Relaxed structures from a DFT study of interstitial Li in HfZrO4 (P-1)

They can include metastable forms and reference structures, such as a clean host or a free molecule. Learned potentials proposed many of the starting structures, and made any amorphous part.

A periodic cell (Hf12LiO48Zr12, charge +1), relaxed in HSE06:
73
Lattice="-6.0065 5.1987 -5.2178 -6.0416 -5.2094 -5.2139 -3.3502 0.0228 10.493" pbc="T T T"
O -8.568 -0.885 -7.005
Zr -10.284 0.217 -6.721
Hf -7.391 -2.397 -6.287
Hf -7.371 2.8 -6.296
O -9.099 1.738 -6.018
O -10.963 -1.269 -5.296
O -6.289 -3.937 -5.086
O -11.409 1.274 -5.084
O -6.254 1.266 -5.112
O -8.126 -1.735 -4.399
O -8.102 3.473 -4.407
Hf -9.843 -2.817 -4.103
Hf -9.839 2.402 -4.12
Zr -12.063 -0.209 -3.671
Zr -6.936 -0.221 -3.685
O -8.655 0.879 -3.414
O -10.479 -1.338 -2.676
O -5.354 -1.345 -2.711
O -5.344 3.849 -2.711
O -5.849 -3.854 -2.474
O -10.97 1.36 -2.488
O -5.817 1.35 -2.476
O -7.668 -0.874 -1.794
O -2.504 -0.872 -1.812
O -7.648 4.322 -1.767
O -12.781 -0.898 -1.741
Zr -9.39 0.21 -1.536
Zr -4.247 0.218 -1.514
Zr -14.524 0.257 -1.442
Hf -6.488 -2.378 -1.066
Hf -11.5 -2.386 -0.966
Hf -6.468 2.811 -1.05
O -8.214 -3.46 -0.755
O -8.21 1.723 -0.799
O -3.07 1.726 -0.789
O -4.918 -1.254 -0.101
O -10.006 -1.251 -0.042
O -10.573 1.246 0.095
O -5.383 1.282 0.143
O -7.228 -1.694 0.843
O -12.336 -1.747 0.879
O -7.245 3.45 0.892
Hf -9.068 2.361 0.983
Hf -8.923 -2.807 1.154
Zr -0.909 -0.22 1.537
Zr -11.196 -0.214 1.596
Zr -6.06 -0.18 1.554
O -2.627 0.88 1.831
O -7.759 -4.314 1.869
O -12.911 0.876 1.858
O -7.769 0.997 1.883
O -4.494 -1.32 2.51
O -9.502 3.806 2.543
O -9.597 -1.337 2.564
O -10.109 1.343 2.748
O -10.076 -3.857 2.794
O -4.929 1.375 2.774
Li -7.627 2.854 2.86
O -6.805 -0.84 3.451
Zr -8.525 0.22 3.748
Zr -3.34 0.231 3.72
Hf -5.637 -2.362 4.134
O -7.311 1.811 4.411
O -7.344 -3.441 4.459
O -4.049 -1.264 5.118
O -9.164 -1.254 5.172
O -9.132 3.955 5.162
O -4.465 1.282 5.396
O -6.326 -1.729 6.069
Hf -8.067 -2.79 6.379
Hf -8.042 2.413 6.364
Zr -5.154 -0.212 6.798
O -6.865 0.879 7.052

A periodic cell (Hf12LiO48Zr12, charge +1), relaxed in DD-RSH-CAM:
73
Lattice="-6.0065 5.1987 -5.2178 -6.0416 -5.2094 -5.2139 -3.3502 0.0228 10.493" pbc="T T T"
O -8.585 -0.907 -7.03
Zr -10.281 0.218 -6.72
Hf -7.395 -2.397 -6.29
Hf -7.374 2.8 -6.298
O -9.085 1.714 -5.993
O -10.975 -1.269 -5.304
O -6.275 -3.936 -5.078
O -11.397 1.276 -5.075
O -6.243 1.267 -5.103
O -8.14 -1.712 -4.423
O -8.116 3.496 -4.43
Hf -9.84 -2.817 -4.101
Hf -9.836 2.402 -4.117
Zr -12.066 -0.21 -3.672
Zr -6.94 -0.223 -3.687
O -8.637 0.9 -3.388
O -10.491 -1.332 -2.684
O -5.368 -1.341 -2.721
O -5.359 3.853 -2.72
O -5.834 -3.857 -2.465
O -5.802 1.347 -2.467
O -10.956 1.356 -2.481
O -12.798 -0.92 -1.764
O -7.686 -0.897 -1.819
O -2.521 -0.894 -1.837
O -7.665 4.301 -1.79
Zr -9.388 0.21 -1.533
Zr -4.243 0.218 -1.512
Zr -14.52 0.257 -1.441
Hf -6.492 -2.378 -1.068
Hf -11.503 -2.386 -0.967
Hf -6.471 2.811 -1.05
O -8.196 1.7 -0.777
O -3.056 1.703 -0.766
O -8.199 -3.485 -0.731
O -10.016 -1.255 -0.051
O -4.93 -1.256 -0.111
O -10.562 1.249 0.104
O -5.372 1.283 0.153
O -7.241 -1.672 0.82
O -12.35 -1.723 0.856
O -7.255 3.468 0.873
Hf -9.065 2.361 0.983
Hf -8.92 -2.806 1.155
Zr -0.913 -0.221 1.536
Zr -11.198 -0.214 1.595
Zr -6.064 -0.179 1.553
O -7.741 -4.293 1.893
O -12.892 0.899 1.884
O -2.608 0.901 1.855
O -7.753 1.019 1.906
O -4.51 -1.315 2.501
O -9.517 3.808 2.534
O -9.611 -1.333 2.557
O -10.061 -3.862 2.802
O -10.096 1.337 2.757
O -4.912 1.371 2.783
Li -7.631 2.85 2.862
O -6.823 -0.86 3.426
Zr -8.523 0.221 3.749
Zr -3.336 0.232 3.72
Hf -5.64 -2.363 4.132
O -7.303 1.795 4.427
O -7.33 -3.463 4.482
O -4.057 -1.268 5.11
O -9.177 -1.255 5.163
O -9.144 3.953 5.153
O -4.456 1.284 5.403
O -6.341 -1.703 6.044
Hf -8.063 -2.79 6.381
Hf -8.038 2.414 6.365
Zr -5.157 -0.213 6.798
O -6.848 0.901 7.075
